Relaxed surfaces of CeTh4O10 (I4/mmm)

Miller indices refer to the conventional cell with roughly a = 3.9 Å, c = 27.8 Å. A slab's termination, or an adsorbate's site, needn't be the most stable one. Unless it was free, the lattice is the bulk crystal's, which may come from another functional.

A (105) slab (4 Ce, 40 O and 16 Th atoms), relaxed in r2SCAN:
60
Lattice="3.9399 0 0 -1.9699 17.056 0 0 0 26.9259" pbc="T T F"
O 0 2.176 7.939
O 1.97 5.664 7.88
O 0 9.113 7.877
O 1.97 12.555 7.904
O 0 15.96 7.969
Th 0 6.814 8.627
Th 1.97 10.256 8.639
Th 1.97 3.364 8.662
Th 0 13.683 8.684
Ce 1.97 17.047 8.733
O 1.97 1.107 9.513
O 0 4.512 9.454
O 1.97 7.964 9.45
O 0 11.399 9.47
O 1.97 14.807 9.537
O 1.97 3.396 11.02
O 0 6.814 10.998
O 1.97 10.254 11.011
O 0 13.675 11.05
O 1.97 17.019 11.066
Th 0 4.537 11.844
Th 1.97 7.968 11.827
Th 1.97 1.1 11.868
Th 0 11.408 11.852
Ce 1.97 14.778 11.863
O 1.97 5.684 12.646
O 0 9.111 12.633
O 0 2.262 12.665
O 1.97 12.54 12.663
O 0 15.877 12.655
O 1.97 1.119 14.293
O 0 4.546 14.28
O 1.97 7.968 14.261
O 0 11.409 14.271
O 1.97 14.747 14.263
Th 0 2.263 15.099
Th 1.97 5.694 15.081
Th 0 9.13 15.058
Ce 1.97 12.508 15.063
Th 0 15.879 15.073
O 1.97 3.416 15.928
O 0 6.835 15.906
O 1.97 10.268 15.86
O 0 13.612 15.876
O 1.97 17.032 15.914
O 0 9.123 17.413
O 1.97 12.48 17.388
O 0 2.267 17.475
O 1.97 5.718 17.472
O 0 15.887 17.456
Ce 1.97 10.239 18.193
Th 0 13.603 18.242
Th 1.97 3.416 18.299
Th 0 6.867 18.264
Th 1.97 17.03 18.287
O 1.97 1.117 19.049
O 0 4.567 19.045
O 1.97 8.055 18.987
O 0 11.326 18.956
O 1.97 14.732 19.022

A (103) slab (3 Ce, 30 O and 12 Th atoms), relaxed in r2SCAN with the first 17 atoms held:
45
Lattice="3.9399 0 0 -1.9699 15.1267 0 0 0 26.8792" pbc="T T F"
O 0 0.474 11.437
O 1.97 6.409 11.816
Th 1.97 1.757 11.981
O 0 12.344 12.195
O 0 3.053 12.531
Ce 1.97 13.587 12.722
O 1.97 8.996 12.914
O 0 14.831 13.25
Th 0 10.291 13.463
O 0 5.639 13.629
O 1.97 11.574 14.008
Th 1.97 6.933 14.178
O 1.97 2.283 14.345
O 0 8.226 14.727
Th 0 3.576 14.893
O 1.97 14.061 15.064
O 1.97 4.87 15.442
O 0 1.746 7.902
Th 1.97 3.104 8.484
O 0 13.849 8.659
O 0 4.317 8.829
Ce 1.97 15.036 9.167
O 1.97 10.546 9.335
O 1.97 1.233 9.693
Th 0 11.809 9.873
O 0 7.29 10.068
O 1.97 13.081 10.442
Th 1.97 8.509 10.575
O 1.97 3.822 10.658
O 0 9.802 11.14
Th 0 5.18 11.159
Th 1.97 0.157 15.716
O 0 10.745 15.757
O 0 1.526 16.215
Ce 1.97 12.017 16.281
O 1.97 7.48 16.507
O 0 13.174 16.784
Th 0 8.774 17.04
O 0 4.111 17.222
O 1.97 10.062 17.53
Th 1.97 5.459 17.787
O 1.97 0.967 18.025
O 0 6.698 18.293
Th 0 2.19 18.409
O 1.97 3.493 19.039

A (102) slab (6 Ce, 60 O and 24 Th atoms), relaxed in r2SCAN with the first 39 atoms held:
90
Lattice="3.9399 0 0 0 28.9423 0 0 0 29.286" pbc="T T F"
O 0 3.459 12.364
Th 0 10.757 12.381
O 0 17.93 12.364
Th 1.97 19.282 12.746
O 1.97 12.099 12.761
O 1.97 26.57 12.761
O 0 6.163 13.129
O 0 20.634 13.129
Ce 0 27.87 13.129
O 1.97 0.227 13.497
Th 1.97 7.515 13.511
O 1.97 14.698 13.497
O 0 8.867 13.894
Th 0 16.04 13.876
O 0 23.338 13.894
O 1.97 2.923 14.259
O 1.97 17.394 14.259
Th 1.97 24.692 14.277
Th 0 4.275 14.642
O 0 11.562 14.657
O 0 26.034 14.657
O 1.97 5.627 15.024
Ce 1.97 12.862 15.024
O 1.97 20.098 15.024
O 0 14.162 15.392
Th 0 21.45 15.407
O 0 28.633 15.392
Th 1.97 1.032 15.772
O 1.97 8.331 15.789
O 1.97 22.802 15.789
O 0 2.386 16.155
Th 0 9.684 16.172
O 0 16.857 16.155
Th 1.97 18.209 16.537
O 1.97 11.026 16.552
O 1.97 25.497 16.552
O 0 5.09 16.92
O 0 19.561 16.92
Ce 0 26.797 16.92
O 0 1.643 7.979
Th 1.97 3 8.402
O 0 4.333 8.615
O 1.97 27.603 9.058
Ce 0 28.84 9.435
O 1.97 1.245 9.804
O 1.97 15.546 9.818
O 0 24.426 10.144
Th 0 16.963 10.257
O 1.97 3.852 10.468
O 1.97 18.182 10.489
Th 1.97 25.722 10.527
Th 0 5.298 10.869
O 0 12.645 10.915
O 0 27.083 10.928
O 1.97 6.465 11.21
Ce 1.97 13.864 11.287
O 1.97 21.285 11.317
O 0 0.737 11.632
Th 0 22.528 11.64
O 0 15.257 11.675
Th 1.97 2.066 12.038
O 1.97 23.919 12.042
O 1.97 9.501 12.073
O 1.97 28.009 17.222
Th 1.97 6.471 17.264
O 1.97 13.667 17.31
O 0 22.286 17.645
O 0 7.799 17.712
Th 0 14.943 17.788
Th 1.97 23.659 18.023
O 1.97 2.081 18.076
O 1.97 16.366 18.107
Th 0 3.238 18.417
O 0 10.441 18.381
O 0 24.965 18.382
Ce 1.97 11.779 18.743
O 1.97 4.701 18.823
O 1.97 19.045 18.778
O 0 12.971 19.11
Th 0 20.46 19.171
O 1.97 7.307 19.549
O 1.97 21.742 19.524
Th 0 8.678 19.926
O 0 16.028 19.97
O 1.97 10.002 20.244
Th 1.97 17.299 20.203
O 0 4.147 20.665
O 0 18.659 20.665
Th 1.97 5.491 20.919
O 0 6.807 21.395
